Relaxed structures: amorphous Hf64Lu36 oxide

A learned potential made each cell by melting and quenching, and DFT then relaxed it at 0 K.

A cell of the glass, with its volume free (Hf22Lu12O62), relaxed in r2SCAN+rVV10:
96
Lattice="10.5197 0 0 0 10.5197 0 0 0 10.5197" pbc="T T T"
O 4.958 3.261 0.024
O 7.036 9.213 0.063
O 2.393 3.751 0.399
O 6.947 6.595 0.412
Hf 8.832 10.394 0.352
O 4.18 6.069 0.463
Hf 5.632 1.657 1.241
Lu 8.542 5.391 1.314
Lu 5.511 7.974 1.277
Lu 1.34 2.201 1.507
O 10.153 0.935 1.625
Lu 0.679 7.455 1.635
O 2.015 9.666 1.606
O 10.12 3.59 1.743
O 9.671 9.068 1.736
O 7.548 0.63 1.818
O 7.033 3.1 1.823
Hf 3.454 4.598 1.895
O 5.224 10.386 2.412
Hf 8.738 2.274 2.458
O 4.561 2.783 2.493
O 2.035 5.925 2.455
O 6.953 5.449 2.867
O 9.827 6.319 2.921
O 4.353 7.68 3.046
O 6.867 8.234 3.049
O 2.134 3.4 3.187
Hf 0.055 10.08 3.262
Lu 3.421 9.718 3.432
O 1.605 0.845 3.544
O 4.525 5.152 3.59
Hf 7.19 10.114 3.608
Hf 6.118 3.612 3.694
Lu 0.269 4.512 3.678
O 1.205 8.404 3.772
O 9.09 0.831 3.941
O 8.604 3.523 3.98
Hf 6.016 6.647 4.082
O 6.661 1.628 4.305
Lu 2.982 6.637 4.458
O 9.026 9.069 4.672
Hf 2.441 2.258 4.996
O 3.687 0.555 5.101
Lu 10.181 7.217 5.069
O 4.672 2.875 5.166
O 1.249 5.761 5.213
O 0.455 3.007 5.3
O 6.467 4.727 5.371
O 3.807 8.527 5.373
O 6.531 9.905 5.552
Lu 8.88 2.178 5.685
O 6.957 7.399 5.758
O 4.591 6.237 5.997
Hf 5.423 1.155 6.098
O 9.556 5.299 6.055
O 2.704 3.972 6.184
O 1.664 1.104 6.592
O 0.777 8.295 6.616
Hf 8.334 9.375 6.599
Hf 4.708 4.252 6.662
Lu 2.504 9.667 6.68
O 9.56 0.351 6.922
Hf 0.785 4.439 6.879
Lu 7.666 5.645 6.867
Hf 5.239 8.046 6.866
O 7.176 1.601 7.09
O 8.951 7.53 7.526
O 4.615 10.097 7.501
O 9.581 3.045 7.61
O 4.444 2.242 7.656
O 6.512 4.045 7.878
O 3.54 7.713 7.997
O 6.88 9.121 8.033
Hf 0.479 1.36 8.258
O 1.514 3.113 8.34
O 1.194 5.994 8.286
O 6.334 6.717 8.356
Hf 0.311 7.919 8.537
O 3.912 4.733 8.568
O 1.378 9.802 8.621
Hf 7.919 2.636 8.783
Hf 3.344 2.713 9.346
Hf 2.965 6.388 9.28
Hf 5.665 10.244 9.26
O 9.38 9.198 9.35
Hf 7.874 7.682 9.465
O 9.413 1.408 9.649
Lu 5.91 5.007 9.79
O 6.813 1.257 9.926
O 1.791 1.275 10.025
O 7.957 4.189 10.029
O 1.724 7.803 10.186
O 4.416 8.915 10.19
O 4.189 0.865 10.305
O 9.581 6.803 10.326
Hf 2.595 9.856 10.289

A cell of the glass, with its volume free (Hf22Lu12O62), relaxed in r2SCAN+rVV10:
96
Lattice="10.936 0 0 0 10.936 0 0 0 10.936" pbc="T T T"
O 9.401 6.957 0.107
O 4.275 5.936 0.21
O 1.205 0.709 0.348
Hf 7.697 8.167 0.333
Hf 4.934 9.949 0.347
O 0.958 8.961 0.445
O 6.654 2.99 0.463
Lu 2.484 4.587 0.826
O 3.569 0.491 0.936
O 9.162 1.941 1.045
O 6.399 0.164 1.24
O 5.81 8.164 1.172
Hf 0.184 2.207 1.403
Hf 9.579 5.476 1.545
Lu 5.085 2.048 1.714
Hf 1.868 10.208 1.73
Hf 8.428 10.914 1.695
O 0.253 4.314 1.825
Hf 4.172 7.115 1.842
O 3.546 9.065 1.8
O 2.257 6.468 2.022
O 10.541 0.109 2.08
O 8.268 8.932 2.14
O 3.521 3.45 2.275
O 7.878 5.692 2.48
O 10.428 6.926 2.686
O 0.801 2.161 3.317
O 4.762 6.003 3.343
O 6.052 3.456 3.408
O 8.339 0.61 3.551
Hf 1.1 6.145 3.684
O 1.607 10.495 3.68
O 4.311 1.503 3.934
Hf 6.589 5.499 3.945
Lu 9.057 7.979 3.984
Hf 10.524 0.503 4.089
Hf 3.984 3.481 4.17
O 2.195 4.572 4.306
Lu 7.571 2.343 4.548
O 10.647 4.927 4.623
O 7.071 7.326 4.684
O 9.96 9.71 4.802
O 9.672 2.258 4.965
Hf 0.752 3.221 5.109
O 0.939 7.326 5.245
Lu 2.829 0.501 5.278
O 7.635 4.437 5.343
O 2.771 2.73 5.801
O 4.93 4.494 5.816
O 0.649 0.975 5.875
O 9.357 7.618 6.231
Lu 10.713 5.945 6.52
Lu 0.294 9.149 6.49
O 2.407 9.59 6.468
O 7.308 2.167 6.68
Lu 7.19 8.007 6.702
O 4.436 0.248 6.809
O 10.814 3.561 6.975
Hf 6.57 4.215 7.042
Lu 9.708 1.707 7.159
O 7.033 10.229 7.239
Hf 3.41 4.13 7.317
O 1.768 5.169 7.332
O 7.23 6.059 7.553
O 5.062 8.234 7.65
Hf 5.918 1.04 7.877
Hf 3.588 9.772 8.02
O 9.909 10.597 7.978
O 5.165 2.943 8.067
O 2.392 2.877 8.536
O 4.643 5.454 8.455
O 10.317 5.692 8.641
O 0.626 8.499 8.556
O 2.121 0.023 8.903
Hf 0.67 3.969 8.936
O 7.459 4.02 8.928
O 8.369 8.005 8.878
Hf 8.161 10.03 8.866
O 7.552 1.059 9.223
O 10.106 2.422 9.196
Hf 8.429 5.911 9.251
O 4.686 0.301 9.448
Hf 5.088 7.257 9.374
Lu 0.284 10.29 9.773
O 3.772 8.656 9.922
O 1.567 5.451 10.041
O 6.448 9.201 9.976
Hf 2.779 1.536 10.114
Lu 5.501 4.29 10.175
Lu 0.522 7.224 10.161
Hf 8.305 2.674 10.291
O 6.758 6.406 10.37
O 1.297 2.994 10.79
O 4.008 2.991 10.801
O 9.125 4.499 10.761
O 8.977 9.973 10.77

A cell of the glass, with its volume free (Hf23Lu14O67), relaxed in r2SCAN+rVV10:
104
Lattice="11.0783 0 0 0 11.0783 0 0 0 11.0783" pbc="T T T"
O 4.147 11.028 0.141
O 0.032 8.123 0.436
Hf 8.727 0.9 0.574
Hf 2.406 1.017 0.644
O 10.989 1.077 0.61
O 9.158 4.966 0.558
O 6.802 0.605 0.699
O 4.339 2.08 1.146
Lu 10.673 3.373 1.075
O 0.987 5.448 1.111
O 8.3 7.825 1.146
Hf 0.15 10.04 1.098
O 1.783 2.857 1.225
O 3.708 4.699 1.243
O 5.968 6.174 1.198
Hf 1.588 7.299 1.381
Hf 5.434 3.846 1.63
O 9.311 10.328 1.689
Hf 8.141 6.025 1.921
O 9.009 2.287 1.954
O 5.805 9.195 2.13
O 1.737 10.943 2.129
Lu 5.387 0.29 2.339
Hf 7.824 9.234 2.473
Hf 5.037 7.368 2.648
O 3.083 8.075 2.674
Lu 2.229 4.344 2.798
O 7.098 4.455 2.824
O 0.52 8.772 2.852
O 5.691 2.393 3.202
O 0.095 3.569 3.339
O 9.621 6.316 3.255
O 7.407 0.077 3.354
O 6.866 7.218 3.603
Lu 7.86 2.44 3.665
O 4.23 5.734 3.698
Hf 2.366 9.904 3.69
O 3.942 0.027 3.926
O 1.354 5.985 4.144
O 2.536 2.746 4.164
O 8.666 8.876 4.305
Hf 10.471 5.03 4.578
Hf 10.682 8.19 4.713
O 1.077 11.064 4.663
Lu 6.477 5.192 4.822
O 4.705 8.071 4.831
Hf 0.78 2.017 4.913
Lu 4.393 2.092 4.912
O 9.778 1.64 5.031
Hf 3.051 6.838 5.054
O 8.566 4.188 5.161
O 1.781 8.505 5.212
Lu 8.621 10.883 5.29
Hf 6.676 8.408 5.518
O 5.027 4.034 5.645
O 7.267 1.816 5.652
O 10.248 6.647 5.903
O 6.371 10.368 5.944
O 0.173 3.798 6.019
O 10.429 9.556 6.14
O 6.775 6.604 6.35
O 1.831 1.456 6.518
Hf 8.897 2.721 6.733
Lu 1.517 10.161 6.827
O 3.239 6.13 6.87
O 4.724 1.887 7.04
O 8.054 8.758 7.033
Hf 6.479 0.789 7.329
O 8.549 0.382 7.367
Lu 8.596 6.678 7.556
Lu 4.523 4.247 7.718
O 10.522 2.282 7.87
O 9.291 4.546 7.989
O 3.254 10.78 8.022
Hf 2.992 1.627 8.106
O 2.313 3.688 8.053
Hf 0.366 4.156 8.085
O 7.418 2.603 8.153
O 1.946 8.575 8.22
Hf 9.536 9.79 8.197
O 0.173 10.856 8.267
O 6.29 4.869 8.66
Hf 2.688 6.873 8.743
O 9.88 7.93 8.783
O 5.918 0.182 9.103
O 0.869 5.894 9.085
O 4.582 7.91 9.059
O 4.22 2.696 9.478
Hf 10.879 1.282 9.57
Hf 7.901 4.051 9.593
O 3.877 5.396 9.579
O 8.046 6.199 9.698
O 1.89 1.609 9.834
Lu 3.363 9.564 9.759
O 0.288 3.513 10.021
Lu 5.736 6.454 10.016
O 9.458 10.777 10.044
O 9.084 2.374 10.301
Lu 10.196 6.596 10.388
Hf 5.452 1.471 10.506
Lu 2.498 3.994 10.495
O 1.559 10.33 10.789
O 2.669 7.585 10.872
O 6.468 3.367 11.055

A cell of the glass, with its volume free (Hf23Lu12O64), relaxed in r2SCAN+rVV10:
99
Lattice="10.7502 0 0 0 10.7502 0 0 0 10.7502" pbc="T T T"
O 0.812 0.756 0.034
O 5.616 4.336 0.303
Hf 9.218 5.086 0.597
Lu 6.094 6.369 0.694
Hf 0.964 8.149 0.925
Hf 8.637 8.88 0.895
O 8.808 2.76 1.161
Hf 1.585 4.713 1.165
Hf 7.598 1.055 1.317
Lu 4.642 9.241 1.325
Hf 0.02 1.901 1.443
Lu 4.747 2.43 1.362
O 9.409 0.094 1.509
O 3.272 0.456 1.458
O 5.732 0.345 1.774
O 7.74 5.386 1.928
O 7.002 8.395 1.961
O 1.708 2.834 2.108
O 1.416 6.539 2.073
O 10.329 4.795 2.219
O 10.1 8.214 2.197
O 2.559 8.796 2.183
O 5.007 7.075 2.368
O 3.267 4.752 2.541
O 6.59 2.43 2.664
O 0.803 0.176 2.816
Lu 8.283 3.666 3.161
O 7.788 0.113 3.333
Lu 3.112 6.905 3.329
Hf 2.684 0.088 3.371
O 9.931 2.142 3.408
O 4.113 1.808 3.466
O 4.641 9.692 3.609
Hf 9.749 0.027 3.73
Lu 10.449 6.506 3.765
Hf 6.391 7.745 3.77
Hf 5.923 0.683 3.893
Hf 2.917 3.443 4.023
O 9.428 4.632 4.728
O 1.399 4.453 4.835
O 7.824 6.866 4.8
O 1.575 7.174 4.838
O 9.975 9.116 4.845
O 1.933 1.656 4.865
O 4.709 7.206 4.964
O 6.541 9.252 5.141
O 4.398 4.283 5.159
O 2.598 9.676 5.198
O 6.965 1.974 5.298
Lu 10.731 2.858 5.33
O 9.611 0.911 5.583
O 4.784 0.562 5.705
Hf 4.574 9.22 5.835
O 10.166 6.833 5.984
Hf 0.821 8.658 6.14
O 6.679 4.751 6.23
Hf 5.475 2.912 6.348
Lu 8.341 8.607 6.298
Hf 8.593 5.421 6.411
Hf 4.934 5.872 6.606
Hf 2.667 0.736 6.657
Lu 1.243 5.687 6.69
Hf 8.247 1.379 6.898
O 9.033 3.378 6.926
O 0.882 10.532 6.857
O 3.64 2.472 6.951
O 3.2 5.487 7.373
O 4.957 7.767 7.416
O 1.006 3.537 7.486
O 7.562 10.328 7.476
O 3.767 9.976 7.596
O 8.003 6.971 7.71
O 1.861 7.742 7.657
O 10.025 8.77 7.741
O 6.527 2.055 7.952
O 5.197 4.271 8.128
O 10.171 5.472 8.109
O 1.967 1.19 8.546
O 9.526 1.473 8.587
Hf 10.18 3.413 8.711
Lu 3.009 3.638 8.682
Hf 3.534 8.327 8.88
Lu 0.108 10.53 8.891
Hf 9.596 7.224 8.995
Lu 6.218 0.14 9.104
Hf 6.485 3.532 9.498
O 8.346 4.259 9.592
O 4.46 10.047 9.98
O 3.895 2.208 10.119
O 2.025 9.151 10.096
Hf 2.793 0.528 10.27
O 2.584 4.931 10.31
O 10.181 8.855 10.302
O 4.608 7.546 10.395
O 6.487 1.828 10.521
O 8.212 7.026 10.583
O 7.522 10.187 10.604
O 0.125 3.564 10.659
O 0.018 6.374 10.683

A cell of the glass, with its volume free (Hf23Lu14O67), relaxed in r2SCAN+rVV10:
104
Lattice="10.9609 0 0 0 10.9609 0 0 0 10.9609" pbc="T T T"
O 2.807 4.932 0.045
O 10.189 3.388 0.097
O 3.361 7.426 0.407
Hf 1.289 3.572 0.482
O 0.708 8.336 0.471
Hf 7.243 6.595 0.679
O 9.161 5.653 0.834
O 8.803 8.122 0.781
O 9.844 10.42 0.904
O 6.473 10.597 0.957
O 3.395 10.528 1.236
O 0.583 1.566 1.268
O 8.285 1.748 1.306
O 0.768 5.867 1.283
Lu 1.223 10.293 1.433
Hf 8.678 3.757 1.508
Lu 4.721 8.806 1.688
O 5.218 2.315 1.838
Hf 10.339 7.237 1.865
O 7.058 4.827 2.057
Lu 2.844 5.833 2.122
Lu 8.178 10.502 2.222
O 6.51 7.531 2.442
O 1.84 3.589 2.517
Hf 4.104 0.85 2.625
O 9.846 3.128 3.025
O 3.358 7.789 2.992
O 0.407 8.658 3.035
Hf 0.605 2.059 3.217
O 2.177 0.639 3.34
Lu 5.675 3.895 3.372
O 9.408 6.301 3.412
O 5.025 10.213 3.354
O 8.749 8.855 3.61
O 3.994 5.052 3.747
O 10.254 0.438 3.785
O 1.332 6.031 3.936
O 7.356 0.344 4.064
Hf 7.604 7.159 4.078
Hf 2.033 7.926 4.416
O 4.278 1.787 4.586
Lu 8.687 1.951 4.573
O 6.522 5.559 4.788
Hf 10.271 9.554 4.757
O 6.827 3.025 5.009
Lu 2.402 4.224 5.005
O 1.301 2.367 5.126
O 1.534 9.786 5.127
Hf 6.036 10.206 5.089
Hf 10.551 5.903 5.172
O 9.481 4.082 5.349
Hf 2.488 0.618 5.538
O 6.502 8.275 5.496
O 0.178 7.811 5.667
O 8.729 6.577 5.925
O 4.068 10.136 5.924
O 3.051 7.387 6.027
Lu 4.814 6.162 6.201
O 8.906 9.596 6.236
O 4.131 4.084 6.34
Hf 7.773 4.61 6.268
O 0.879 4.952 6.326
O 9.389 1.602 6.439
Hf 5.316 2.384 6.391
O 6.223 0.471 6.699
O 1.122 0.316 6.991
Lu 10.793 3.139 7.1
O 3.739 1.389 7.269
O 6.674 6.001 7.387
Lu 7.787 7.878 7.402
Lu 1.642 8.832 7.384
O 6.652 3.409 7.516
Lu 9.353 0.054 7.822
O 1.773 2.814 7.866
O 9.153 4.473 7.949
Hf 4.597 10.571 7.904
O 10.787 9.333 8.306
O 4.475 5.712 8.44
O 5.586 8.778 8.434
O 2.833 10.205 8.691
Hf 1.645 1.014 8.848
O 10.576 1.674 8.903
O 2.529 7.46 8.882
Lu 3.181 3.935 8.971
Hf 6.386 4.743 9.135
O 8.357 9.122 9.069
O 5.541 0.396 9.489
O 5.099 3.236 9.642
O 7.869 6.305 9.622
O 0.771 4.781 9.652
O 10.513 6.991 9.667
Hf 4.5 7.293 9.698
O 8.238 0.583 9.799
Hf 9.623 5.129 9.761
Hf 6.789 9.917 10.055
Hf 10.177 9.003 10.173
O 2.336 2.313 10.335
O 0.577 10.817 10.284
Hf 1.493 6.633 10.379
O 7.676 3.762 10.482
O 5.577 5.821 10.74
Hf 9.922 1.255 10.82
Lu 6.333 1.95 10.891
O 5.976 8.24 10.899

A cell of the glass, with its volume free (Hf23Lu12O64), relaxed in r2SCAN+rVV10:
99
Lattice="10.9132 0 0 0 10.9132 0 0 0 10.9132" pbc="T T T"
O 6.919 0.989 0.144
O 8.358 9.723 0.088
O 4.593 10.861 0.111
O 8.596 3.663 0.241
O 0.162 4.474 0.38
Hf 9.052 7.896 0.395
O 9.47 1.162 0.477
Hf 2.827 0.673 0.608
O 8.093 6.012 0.744
Hf 6.344 9.873 0.674
O 5.516 5.696 1.032
O 1.01 1.662 1.124
O 3.067 4.932 1.052
O 6.277 3.33 1.202
Lu 1.4 8.474 1.211
Hf 1.621 3.561 1.409
Hf 7.875 2.095 1.566
O 3.44 2.435 1.692
Hf 9.609 4.994 1.726
O 10.382 6.907 1.714
O 7.732 8.253 1.986
O 2.558 10.193 1.971
Hf 10.479 0.504 2.148
Hf 4.61 4.05 2.111
O 10.553 9.469 2.131
Hf 6.745 6.588 2.46
O 5.732 10.169 2.547
O 2.613 7.612 2.701
O 8.562 0.464 2.77
O 9.079 3.341 2.819
O 0.869 4.167 3.125
O 6.847 2.128 3.487
O 6.145 4.783 3.527
O 8.468 5.858 3.459
Lu 3.887 9.214 3.536
Lu 9.535 8.127 3.571
O 5.405 7.321 3.735
O 0.428 1.076 3.929
O 3.71 4.661 3.863
Lu 1.956 6.057 3.902
Hf 6.867 0.063 4.06
Hf 7.759 3.812 4.332
O 0.081 6.856 4.461
O 7.707 9.102 4.495
O 2.518 10.139 4.912
Hf 4.983 5.755 5.044
O 5.206 10.619 5.089
Lu 0.755 2.894 5.171
O 10.176 9.388 5.316
O 3.37 6.932 5.453
Hf 0.705 10.652 5.509
O 9.582 3.662 5.643
O 8.02 0.357 5.88
O 7.194 2.841 5.965
Lu 10.295 5.689 6.01
O 1.402 4.99 6.078
O 6.82 5.448 6.134
Lu 3.728 0.321 6.445
O 2.289 2.064 6.44
Hf 8.302 9.316 6.366
O 10.678 1.3 6.488
O 9.118 7.431 6.664
O 4.206 4.729 6.763
Hf 8.722 1.908 6.889
Hf 2.669 6.232 7.234
O 6.781 8.172 7.216
O 1.616 10.38 7.397
O 4.641 2.033 7.466
Lu 6.039 3.689 7.512
O 1.276 7.688 7.792
Hf 7.71 6.317 7.865
Hf 2.978 3.229 8.101
O 10.065 5.805 8.207
O 9.407 9.873 8.176
O 3.872 7.561 8.281
O 4.193 10.081 8.297
O 7.302 1.621 8.359
O 0.976 3.229 8.505
Hf 10.27 7.946 8.461
Lu 0.832 1.091 8.605
O 7.89 4.402 8.667
O 9.703 1.815 8.815
Hf 5.617 8.564 8.775
O 2.843 5.122 8.921
Hf 2.46 9.099 8.866
O 6.072 6.204 9.116
O 6.629 10.212 9.249
Lu 5.307 1.19 9.383
Lu 10.077 3.957 9.412
O 8.467 7.468 9.403
O 2.968 1.826 9.582
O 5.355 3.526 9.596
Hf 8.437 0.391 9.705
O 1.649 10.492 10.152
O 10.821 8.261 10.315
Lu 3.982 6.3 10.389
Hf 6.807 4.58 10.541
O 2.659 7.933 10.512
O 5.542 8.223 10.783
